Relaxed structures: Fm-3m CaSe(100) on Cmc21 BaZnF4(010)

4 cells of CaSe(100) on 3 of BaZnF4(010), with [011] along [100]; the film is strained by +3.3% and +0.6% in the plane and −0.5% along its normal. The learned potential PET-MAD placed the film on the substrate, for up to three pairs of terminations. DFT then relaxed up to 6 Å on each side of the interface, with the rest of the substrate held and the rest of the film rigid, and the same atoms of each slab alone.

The interface (18 Ba, 28 Ca, 72 F, 28 Se and 18 Zn atoms), relaxed in r2SCAN+rVV10:
164
Lattice="4.2128 0 0 0 17.294 0 0 0 53.76" pbc="T T F"
F 2.104 4.337 6.924
F 2.104 10.102 6.924
F 2.104 15.867 6.924
F 2.106 1.526 7.352
F 2.106 7.291 7.352
F 2.106 13.056 7.352
Ba 4.21 2.943 7.864
Ba 4.21 8.707 7.864
Ba 4.21 14.472 7.864
Zn 2.106 5.641 8.363
Zn 2.106 11.405 8.363
Zn 2.106 17.17 8.363
F 0.001 5.594 8.618
F 0.001 11.359 8.618
F 0.001 17.123 8.618
F 2.108 3.821 9.448
F 2.108 9.586 9.448
F 2.108 15.351 9.448
F 2.107 0.862 10.111
F 2.107 6.627 10.111
F 2.107 12.391 10.111
F 0.001 2.649 10.851
F 0.001 8.413 10.851
F 0.001 14.178 10.851
Zn 2.106 2.677 11.047
Zn 2.106 8.441 11.047
Zn 2.106 14.206 11.047
Ba 0 5.754 11.827
Ba 0 11.519 11.827
Ba 0 17.284 11.827
F 2.106 4.236 12.216
F 2.106 10.001 12.216
F 2.106 15.766 12.216
F 2.106 1.475 12.621
F 2.106 7.24 12.621
F 2.106 13.005 12.621
F 0 4.358 14.048
F 0 10.122 14.048
F 0 15.887 14.048
F 0 1.354 14.452
F 0 7.119 14.452
F 0 12.883 14.452
Ba 2.106 2.872 14.842
Ba 2.106 8.636 14.842
Ba 2.106 14.401 14.842
Zn 0 5.557 15.635
Zn 0 11.321 15.635
Zn 0 17.086 15.635
F 2.106 5.519 15.807
F 2.106 11.284 15.807
F 2.106 17.048 15.807
F 0 3.696 16.516
F 0 9.46 16.516
F 0 15.225 16.516
F 0 0.813 17.316
F 0 6.578 17.316
F 0 12.343 17.316
F 2.106 2.637 18.025
F 2.106 8.401 18.025
F 2.106 14.166 18.025
Zn 0 2.674 18.198
Zn 0 8.439 18.198
Zn 0 14.204 18.198
Ba 2.106 5.754 18.991
Ba 2.106 11.519 18.991
Ba 2.106 17.284 18.991
F 0 4.236 19.38
F 0 10.001 19.38
F 0 15.766 19.38
F 0 1.475 19.784
F 0 7.24 19.784
F 0 13.005 19.784
F 2.106 4.358 21.212
F 2.106 10.122 21.212
F 2.106 15.887 21.212
F 2.106 1.354 21.616
F 2.106 7.119 21.616
F 2.106 12.883 21.616
Ba 0 8.631 22
Ba 0 14.397 22.013
Ba 0 2.847 22.08
Zn 2.107 5.54 22.783
Zn 2.107 11.33 22.762
Zn 2.107 17.091 22.79
F 0 5.51 22.936
F 0 11.288 22.924
F 0 17.067 22.98
F 2.107 9.519 23.691
F 2.107 15.25 23.663
F 2.107 3.796 23.89
F 2.107 0.996 24.368
F 2.107 6.624 24.419
F 2.107 12.351 24.435
F 0.001 8.447 25.104
F 0.001 14.099 25.088
Zn 2.107 8.462 25.326
F 0.001 2.704 25.372
Zn 2.107 14.17 25.362
Zn 2.107 2.685 25.631
Ba 0.001 17.188 25.913
Ba 0.001 5.767 26.03
Ba 0.001 11.431 25.986
F 2.107 15.827 26.294
F 2.107 9.962 26.582
F 2.107 4.313 26.776
F 2.107 1.182 26.938
F 2.107 7.324 26.882
F 2.107 12.95 26.918
Ca 2.108 8.777 28.925
Se 0.001 15.48 29.037
Se 0.001 11.03 29.13
Ca 2.108 0.354 29.22
Se 0.001 2.421 29.162
Ca 2.108 4.458 29.246
Se 0.001 6.595 29.168
Ca 2.108 13.291 29.166
Se 2.108 8.864 32.001
Ca 0.002 11.007 32.045
Ca 0.002 15.382 32.047
Se 2.108 0.238 32.097
Ca 0.002 2.403 32.098
Se 2.108 4.549 32.118
Ca 0.002 6.724 32.077
Se 2.108 13.216 32.063
Ca 2.108 0.227 35.007
Se 0.002 2.388 35.007
Ca 2.108 4.55 35.007
Se 0.002 6.712 35.007
Ca 2.108 8.874 35.007
Se 0.002 11.035 35.007
Ca 2.108 13.197 35.007
Se 0.002 15.359 35.007
Se 2.108 0.227 37.952
Ca 0.002 2.388 37.952
Se 2.108 4.55 37.952
Ca 0.002 6.712 37.952
Se 2.108 8.874 37.952
Ca 0.002 11.035 37.952
Se 2.108 13.197 37.952
Ca 0.002 15.359 37.952
Ca 2.108 0.227 40.897
Se 0.002 2.388 40.897
Ca 2.108 4.55 40.897
Se 0.002 6.712 40.897
Ca 2.108 8.874 40.897
Se 0.002 11.035 40.897
Ca 2.108 13.197 40.897
Se 0.002 15.359 40.897
Se 2.106 0.226 43.817
Se 2.106 4.549 43.817
Se 2.106 8.873 43.817
Se 2.106 13.196 43.817
Ca 0.004 2.389 43.859
Ca 0.004 6.712 43.859
Ca 0.004 11.036 43.859
Ca 0.004 15.359 43.859
Ca 2.11 0.225 46.692
Ca 2.11 4.549 46.692
Ca 2.11 8.872 46.692
Ca 2.11 13.196 46.692
Se 0.002 2.387 46.803
Se 0.002 6.711 46.803
Se 0.002 11.034 46.803
Se 0.002 15.358 46.803

The strained slab of Fm-3m CaSe(100) alone (28 Ca and 28 Se atoms), relaxed in r2SCAN+rVV10:
56
Lattice="4.2128 0 0 0 17.294 0 0 0 30.72" pbc="T T F"
Se 0.006 2.35 6.51
Se 0.005 6.672 6.509
Se 0.004 10.998 6.508
Se 0.003 15.323 6.509
Ca 2.107 0.191 6.62
Ca 2.112 4.509 6.621
Ca 2.112 8.833 6.618
Ca 2.113 13.163 6.621
Se 2.109 0.191 9.496
Ca 0.006 2.352 9.455
Se 2.11 4.513 9.495
Ca 0.006 6.676 9.453
Se 2.11 8.836 9.494
Ca 0.004 10.998 9.453
Se 2.11 13.161 9.495
Ca 0.003 15.322 9.454
Ca 2.112 0.191 12.416
Se 0.005 2.353 12.416
Ca 2.112 4.514 12.416
Se 0.005 6.676 12.416
Ca 2.112 8.838 12.416
Se 0.005 10.999 12.416
Ca 2.112 13.161 12.416
Se 0.005 15.323 12.416
Se 2.112 0.191 15.361
Ca 0.005 2.353 15.361
Se 2.112 4.514 15.361
Ca 0.005 6.676 15.361
Se 2.112 8.838 15.361
Ca 0.005 10.999 15.361
Se 2.112 13.161 15.361
Ca 0.005 15.323 15.361
Ca 2.112 0.191 18.306
Se 0.005 2.353 18.306
Ca 2.112 4.514 18.306
Se 0.005 6.676 18.306
Ca 2.112 8.838 18.306
Se 0.005 10.999 18.306
Ca 2.112 13.161 18.306
Se 0.005 15.323 18.306
Se 2.11 0.19 21.226
Se 2.11 4.513 21.226
Se 2.11 8.837 21.226
Se 2.11 13.161 21.226
Ca 0.007 2.353 21.269
Ca 0.007 6.676 21.269
Ca 0.007 11 21.269
Ca 0.007 15.323 21.269
Ca 2.113 0.189 24.102
Ca 2.113 4.513 24.102
Ca 2.113 8.836 24.102
Ca 2.113 13.16 24.102
Se 0.006 2.351 24.212
Se 0.006 6.675 24.212
Se 0.006 10.998 24.212
Se 0.006 15.322 24.212
